Relaxed surfaces of KAlSi2S6 (I4/mcm)

Miller indices refer to the conventional cell with roughly a = 7.8 Å, c = 17.0 Å. A slab's termination, or an adsorbate's site, needn't be the most stable one. Unless it was free, the lattice is the bulk crystal's, which may come from another functional.

A (100) slab (6 Al, 6 K, 36 S and 12 Si atoms), relaxed in r2SCAN+rVV10:
60
Lattice="7.7712 0 0 0 16.988 0 0 0 25.6848" pbc="T T F"
S 1.136 0 7.834
S 6.589 2.704 7.783
S 1.182 5.79 7.783
S 6.635 8.494 7.834
S 1.182 11.198 7.783
S 6.589 14.284 7.783
Al 0 4.247 8.902
K 3.886 4.247 8.947
Al 0 12.741 8.902
K 3.886 12.741 8.947
Si 7.762 1.398 8.981
Si 0.009 7.096 8.981
Si 0.009 9.892 8.981
Si 7.762 15.59 8.981
S 1.202 2.759 10.104
S 6.569 5.735 10.104
S 6.569 11.253 10.104
S 1.202 14.229 10.104
S 6.66 0 10.164
S 1.112 8.494 10.164
S 2.74 0 11.697
S 5.062 2.736 11.665
S 2.709 5.758 11.665
S 5.031 8.494 11.697
S 2.709 11.23 11.665
S 5.062 14.252 11.665
Si 3.886 1.393 12.842
K 0 4.247 12.842
Al 3.886 4.247 12.842
Si 3.886 7.101 12.842
Si 3.886 9.887 12.842
K 0 12.741 12.842
Al 3.886 12.741 12.842
Si 3.886 15.595 12.842
S 5.031 0 13.988
S 2.709 2.736 14.02
S 5.062 5.758 14.02
S 2.74 8.494 13.988
S 5.062 11.23 14.02
S 2.709 14.252 14.02
S 1.112 0 15.521
S 6.66 8.494 15.521
S 6.569 2.759 15.581
S 1.202 5.735 15.581
S 1.202 11.253 15.581
S 6.569 14.229 15.581
Si 0.009 1.398 16.704
K 3.886 4.247 16.738
Si 7.762 7.096 16.704
Si 7.762 9.892 16.704
K 3.886 12.741 16.738
Si 0.009 15.59 16.704
Al 0 4.247 16.782
Al 0 12.741 16.782
S 6.635 0 17.851
S 1.182 2.704 17.902
S 6.589 5.79 17.902
S 1.136 8.494 17.851
S 6.589 11.198 17.902
S 1.182 14.284 17.902

A (110) slab (4 Al, 4 K, 24 S and 8 Si atoms), relaxed in r2SCAN+rVV10:
40
Lattice="10.1165 0 0 -4.1469 9.2275 0 0 0 26.5502" pbc="T T F"
K -0.581 6.921 8.012
S 3.774 0.83 8.847
S -0.789 3.783 8.847
S 4.477 6.921 8.93
Al 5.097 0.072 10.499
S 7.27 0.606 10.503
S 0.612 0.95 10.536
Si 2.662 1.542 10.524
Si 0.323 3.072 10.524
S 2.373 3.664 10.536
S 5.832 4.008 10.503
Al 8.004 4.542 10.499
S -2.457 6.781 10.529
S 1.295 7.061 10.529
Si 5.624 6.118 10.554
Si 3.331 7.723 10.554
S 3.812 0.835 12.181
S -0.827 3.779 12.181
S 4.477 6.921 12.167
K 6.551 2.307 13.291
K -0.581 6.921 13.26
S 1.492 2.307 14.383
S 6.797 5.449 14.369
S 2.158 8.393 14.369
Si 2.639 1.504 15.996
S 4.675 2.167 16.021
S 8.427 2.447 16.021
Si 0.346 3.11 15.996
S 0.138 5.22 16.047
S 3.596 5.564 16.014
Si 5.647 6.156 16.026
Si 3.307 7.686 16.026
S 5.358 8.277 16.014
S -1.3 8.622 16.047
Al -2.035 4.686 16.052
Al 0.873 9.156 16.052
S 1.492 2.307 17.62
S 6.759 5.444 17.703
S 2.195 8.397 17.703
K 6.551 2.307 18.538

A (213) slab (8 Al, 8 K, 48 S and 16 Si atoms), relaxed in r2SCAN+rVV10:
80
Lattice="10.1165 0 0 2.9848 17.1187 0 0 0 25.951" pbc="T T F"
S 0.584 3.275 7.637
S 3.622 1.363 7.982
S 9.405 12.679 8.149
Si 2.453 3.07 8.194
S 1.379 7.131 8.23
S 8.246 8.634 8.173
S 5.875 14.282 8.256
Al 7.944 14.355 8.252
Si 10.176 8.733 8.524
S 4.561 8.652 8.609
S 7.196 2.721 8.674
S 12.552 14.278 8.753
S 3.726 4.517 9.024
S 9.344 15.881 9.047
K 6.482 11.318 9.117
Al 5.031 2.651 9.193
K 8.905 5.347 9.172
S 11.431 10.179 9.343
Si 10.497 14.105 9.307
Si 2.635 8.453 9.412
K 6.339 16.466 10.568
Si 7.367 2.149 10.714
Al 5.078 7.979 10.694
Si 2.696 13.686 10.783
S 3.816 11.865 11.021
S 8.582 0.431 11.064
S 6.339 6.153 11.057
S 5.335 1.977 11.33
S 2.933 7.76 11.389
S 10.77 13.517 11.356
S 1.63 2.05 11.558
S 9.507 7.653 11.68
S 7.275 13.367 11.693
S 8.5 3.546 11.916
S 6.347 9.36 11.952
S 3.811 15.042 12
Si 9.729 1.807 12.217
Si 7.428 7.56 12.222
K 3.645 4.583 12.279
Al 5.109 13.231 12.257
Al 2.023 1.401 13.694
Si 9.82 7.072 13.729
K 3.486 10.049 13.672
Si 7.519 12.825 13.734
S 10.901 5.272 13.999
S 8.749 11.086 14.035
S 6.306 16.708 13.952
S 9.973 1.264 14.258
S 7.741 6.979 14.271
S 5.501 12.581 14.393
S 6.478 1.114 14.595
S 4.199 6.872 14.562
S 11.913 12.655 14.621
S 3.316 2.767 14.93
S 10.909 8.479 14.894
S 8.667 14.201 14.888
Si 4.436 0.946 15.168
Si 9.882 12.482 15.237
Al 2.053 6.653 15.257
K 3.777 15.284 15.383
Si 4.497 6.178 16.539
Si 6.752 0.526 16.644
S 5.817 4.453 16.608
K 0.65 3.313 16.834
K 8.343 9.285 16.779
Al 2.101 11.981 16.758
S 3.406 10.115 16.927
S 10.889 15.869 16.904
S 4.697 0.353 17.198
S 2.571 5.98 17.342
S 10.053 11.911 17.277
Si 7.072 5.899 17.427
Al 9.304 0.277 17.699
S 1.257 0.35 17.695
S 5.753 7.501 17.721
S 7.843 1.952 17.802
S 9.002 5.998 17.778
Si 4.679 11.561 17.757
S 3.509 13.269 17.969
S 6.547 11.357 18.314

A (314) slab (10 Al, 10 K, 60 S and 20 Si atoms), relaxed in r2SCAN+rVV10:
100
Lattice="10.1165 0 0 -4.1469 23.8387 0 0 0 26.1952" pbc="T T F"
S 4.627 18.688 7.922
S -0.74 22.724 7.917
S 1.07 19.498 8.057
S 10.02 0.514 8.205
Al 1.976 0.559 8.214
S 7.76 6.679 8.275
S 0.646 4.688 8.437
S 6.565 0.393 8.71
K -3.679 21.326 8.721
Si -0.503 6.373 8.837
Si 2.698 18.701 8.75
Si 4.51 0.142 9.237
S 3.38 1.955 9.211
S 4.229 5.931 9.294
S -1.592 10.396 9.391
S 5.266 11.894 9.491
Al 2.064 5.805 9.798
S 0.771 7.692 9.856
Si 7.189 11.926 9.889
Al 5.095 17.77 9.919
S 1.571 11.896 9.974
S 6.356 15.92 10.044
K 5.963 8.444 10.134
S 2.919 17.551 10.522
Si 2.675 23.393 10.647
Si -0.35 11.561 10.742
S 3.802 21.559 10.67
K 0.359 2.359 10.777
S -0.603 17.357 10.849
S -1.689 13.273 10.887
K 3.63 14.327 10.93
S 0.638 23.144 11.199
Si 4.393 5.115 11.253
S 6.362 18.996 11.326
S 5.614 3.374 11.4
Si -2.671 17.174 11.369
S -2.861 22.997 11.526
S 2.358 4.872 11.834
Al 2.092 10.906 11.935
S 7.938 0.758 12.02
S 3.358 9.064 12.036
S 8.77 4.943 12.08
Al 5.089 22.773 12.066
S 5.513 6.364 12.618
S -0.053 10.622 12.608
Si 6.756 4.609 12.709
S 6.522 10.48 12.845
S 0.798 14.72 12.827
Si -0.309 16.55 12.792
K 0.687 7.343 13.099
K 3.46 19.486 13.096
Si 4.456 10.279 13.403
S 3.349 12.109 13.368
S -2.375 16.349 13.35
Si -2.609 22.219 13.486
S 4.2 16.206 13.587
S -1.366 20.465 13.577
Al 9.174 4.055 14.129
S 5.493 21.885 14.115
S 0.356 2.231 14.175
S 0.789 17.764 14.16
Al 2.054 15.923 14.261
S 1.789 21.957 14.361
S 7.008 3.832 14.669
Si 6.818 9.655 14.826
S -1.467 23.455 14.796
S 7.901 7.832 14.869
Si -0.246 21.713 14.942
S 3.509 3.684 14.997
S 4.75 9.471 15.346
K 0.517 12.502 15.266
S 5.836 13.556 15.308
K 7.934 0.631 15.418
Si 1.472 3.435 15.548
S 0.345 5.27 15.525
Si 4.497 15.267 15.454
S 1.228 9.278 15.673
K -1.816 18.385 16.061
S 7.907 10.908 16.151
S 2.575 14.933 16.222
Al -0.948 9.058 16.276
Si 7.074 14.902 16.307
S 3.375 19.136 16.339
Al 2.083 21.023 16.398
S -1.119 14.934 16.704
S 5.739 16.433 16.804
S -0.083 20.898 16.901
S 4.914 1.034 16.984
Si 3.783 2.848 16.959
Si 1.449 8.127 17.445
Si 4.65 20.456 17.358
S 1.728 2.597 17.485
K 7.826 5.502 17.475
S 3.501 22.14 17.758
S 6.504 20.15 17.921
Al 6.318 2.431 17.981
S 8.391 2.476 17.99
S 3.077 7.331 18.138
S 4.887 4.105 18.278
S -0.48 8.14 18.274

A (101) slab (4 Al, 4 K, 24 S and 8 Si atoms), relaxed in r2SCAN+rVV10:
40
Lattice="7.7712 0 0 -3.8856 9.3405 0 0 0 29.5584" pbc="T T F"
S 5.233 2.859 7.892
S 0.743 8.642 8.37
Si 4.269 1.184 8.712
S 2.792 5.727 8.93
Al 3.944 3.887 9.433
K 0.033 4.162 9.541
S 2.772 2.015 9.952
S -2.746 8.215 10.168
Si 3.865 6.477 10.61
S 5.065 4.789 11.169
S 6.609 1.398 11.271
Si 3.867 9 11.775
S 2.689 7.272 12.211
S 1.192 4.112 12.583
Al 0.001 2.247 12.997
K 3.892 2.28 13.037
S 1.154 0.37 13.423
S -1.145 6.581 13.734
Si 0.002 4.841 14.205
S -1.169 3.126 14.708
S 1.169 9.09 14.851
Si -0.002 7.375 15.354
S 1.145 5.635 15.824
S 2.732 2.505 16.135
K -0.006 0.595 16.521
Al 3.885 0.628 16.562
S -1.192 8.103 16.975
S 5.082 4.944 17.347
Si 3.904 3.215 17.784
S 5.048 1.477 18.287
S 2.706 7.427 18.389
Si 3.906 5.739 18.949
S 2.746 4.001 19.39
S 1.114 0.86 19.606
K -0.033 8.053 20.017
Al 3.827 8.328 20.125
S 4.979 6.488 20.628
Si -0.384 1.691 20.847
S -0.743 3.573 21.188
S 6.424 0.016 21.666

A (312) slab (10 Al, 10 K, 60 S and 20 Si atoms), relaxed in r2SCAN+rVV10 with the first 36 atoms held:
100
Lattice="10.1165 0 0 -1.8228 21.4796 0 0 0 27.9529" pbc="T T F"
S 0.358 8.079 11.786
Si 6.809 5.19 12.003
Si 0.839 15.93 12.003
S 7.49 13.152 12.286
S -1.21 16.449 12.312
S 5.409 16.767 12.501
S 6.801 20.073 12.584
Al 9.205 6.522 12.796
Al 3.235 17.262 12.796
S 5.639 3.711 13.008
S 7.032 7.017 13.091
S 3.534 7.336 13.28
S 4.951 10.632 13.307
Si 1.485 7.854 13.589
Si 5.632 18.594 13.589
S 1.966 15.705 13.806
S 3.601 19.168 13.931
K 0.581 3.135 13.976
K 4.728 13.874 13.976
S -0.115 19.32 14.022
S 3.343 1.304 14.147
Si 3.824 9.154 14.364
Si 7.971 19.894 14.364
S 0.358 6.376 14.646
S 1.774 9.673 14.672
S 8.394 9.991 14.862
S -0.33 13.297 14.945
Al 6.22 10.486 15.157
Al 0.251 21.226 15.157
S 6.801 18.415 15.368
S 10.017 0.242 15.452
S 6.519 0.56 15.641
S 7.936 3.857 15.667
Si 4.47 1.079 15.95
Si 8.617 11.819 15.95
S 4.951 8.929 16.167
S 1.354 8.933 7.823
S 2.622 12.281 7.894
Al -0.751 9.168 8.504
S 0.712 2.566 8.62
S 7.726 20.697 8.84
Si 1.465 10.779 8.884
S 7.966 7.707 8.958
K 0.438 5.956 9.24
S -0.586 11.285 9.164
S 5.799 11.435 9.246
K 4.833 16.675 9.314
S 7.542 14.871 9.414
S 4.256 19.846 9.509
Si 5.811 21.057 9.57
Si 3.813 12.055 9.657
Si 9.859 1.149 9.813
S 4.28 2.071 10.087
S 5.658 5.35 10.209
S 7.768 1.528 10.277
Al 2.125 2.538 10.398
Al 6.265 13.292 10.386
S 2.6 10.648 10.697
S 4.106 13.896 10.723
S 0.56 14.114 10.939
S 1.965 17.421 10.948
Si 4.489 3.88 11.213
Si 8.612 14.62 11.228
S 0.948 0.946 11.531
S 2.438 4.459 11.497
K 7.536 9.76 11.458
K 1.94 20.715 11.622
S 8.838 4.585 11.689
S 6.588 12.424 16.263
K 1.546 17.774 16.331
S 4.361 16.063 16.422
K 7.889 7.249 16.494
S 2.871 12.55 16.456
Si 6.814 2.389 16.725
Si 0.82 13.129 16.74
S 4.749 2.895 17.014
S 1.521 21.067 17.005
S 1.203 3.113 17.23
S 2.709 6.361 17.256
Al 9.161 3.717 17.567
Al 3.184 14.471 17.555
S -0.349 11.659 17.744
S 7.658 15.481 17.676
S 1.029 14.938 17.866
Si 5.567 15.86 18.14
Si 1.496 4.954 18.296
Si 7.792 17.432 18.383
S -0.77 18.642 18.444
S 7.883 2.138 18.539
K 0.476 0.334 18.639
S 9.627 5.574 18.707
K 4.871 11.053 18.713
S 5.895 5.724 18.789
S 7.459 9.302 18.995
Si 3.844 6.23 19.069
S 5.877 17.791 19.113
S 4.597 14.443 19.333
Al 6.06 7.841 19.449
S 2.687 4.728 20.059
S 3.955 8.076 20.13

A (112) slab (6 Al, 6 K, 36 S and 12 Si atoms), relaxed in r2SCAN+rVV10:
60
Lattice="10.1165 0 0 0 10.9902 0 0 0 29.4013" pbc="T T F"
Al 1.98 2.748 8.229
S 10.026 2.748 8.249
S 3.407 1.08 8.573
S 3.407 4.415 8.573
S 6.575 2.748 8.694
Si 4.525 2.748 9.291
S 2.205 8.243 9.663
K 0.477 0.048 9.886
K 0.477 5.447 9.886
Si 4.117 8.243 10.131
S 8.629 8.243 10.173
S 5.401 6.619 10.414
S 5.401 9.866 10.414
Si 6.845 2.748 10.807
Si 6.695 8.243 11.028
S 4.808 2.748 11.42
S 7.959 1.08 11.558
S 7.959 4.415 11.558
S 1.305 2.748 11.796
Al 9.251 2.748 12.341
Al 9.196 8.243 12.37
S 0.375 6.578 13.139
S 7.06 8.243 13.113
S 0.375 9.907 13.139
S 3.55 8.243 13.377
Si 1.502 2.748 13.919
Si 1.475 8.243 13.893
S 9.583 2.748 14.571
K 7.713 0.074 14.701
S 2.654 1.126 14.701
S 2.654 4.369 14.701
K 7.713 5.421 14.701
S 5.843 2.748 14.831
Si 3.807 2.748 15.482
Si 3.834 8.243 15.508
S 1.759 8.243 16.024
S 4.934 6.578 16.262
S 8.365 8.243 16.288
S 4.934 9.907 16.262
Al 6.23 8.243 17.032
Al 6.175 2.748 17.061
S 4.004 2.748 17.605
S 7.467 1.08 17.843
S 7.467 4.415 17.843
S 0.501 2.748 17.981
Si 8.73 8.243 18.374
Si 8.581 2.748 18.595
S 10.025 6.619 18.987
S 10.025 9.866 18.987
S 6.796 8.243 19.228
Si 1.192 8.243 19.271
K 4.832 0.048 19.516
K 4.832 5.447 19.516
S 3.104 8.243 19.739
Si 0.784 2.748 20.11
S 8.851 2.748 20.708
S 1.902 1.08 20.829
S 1.902 4.415 20.829
Al 3.329 2.748 21.172
S 5.4 2.748 21.152
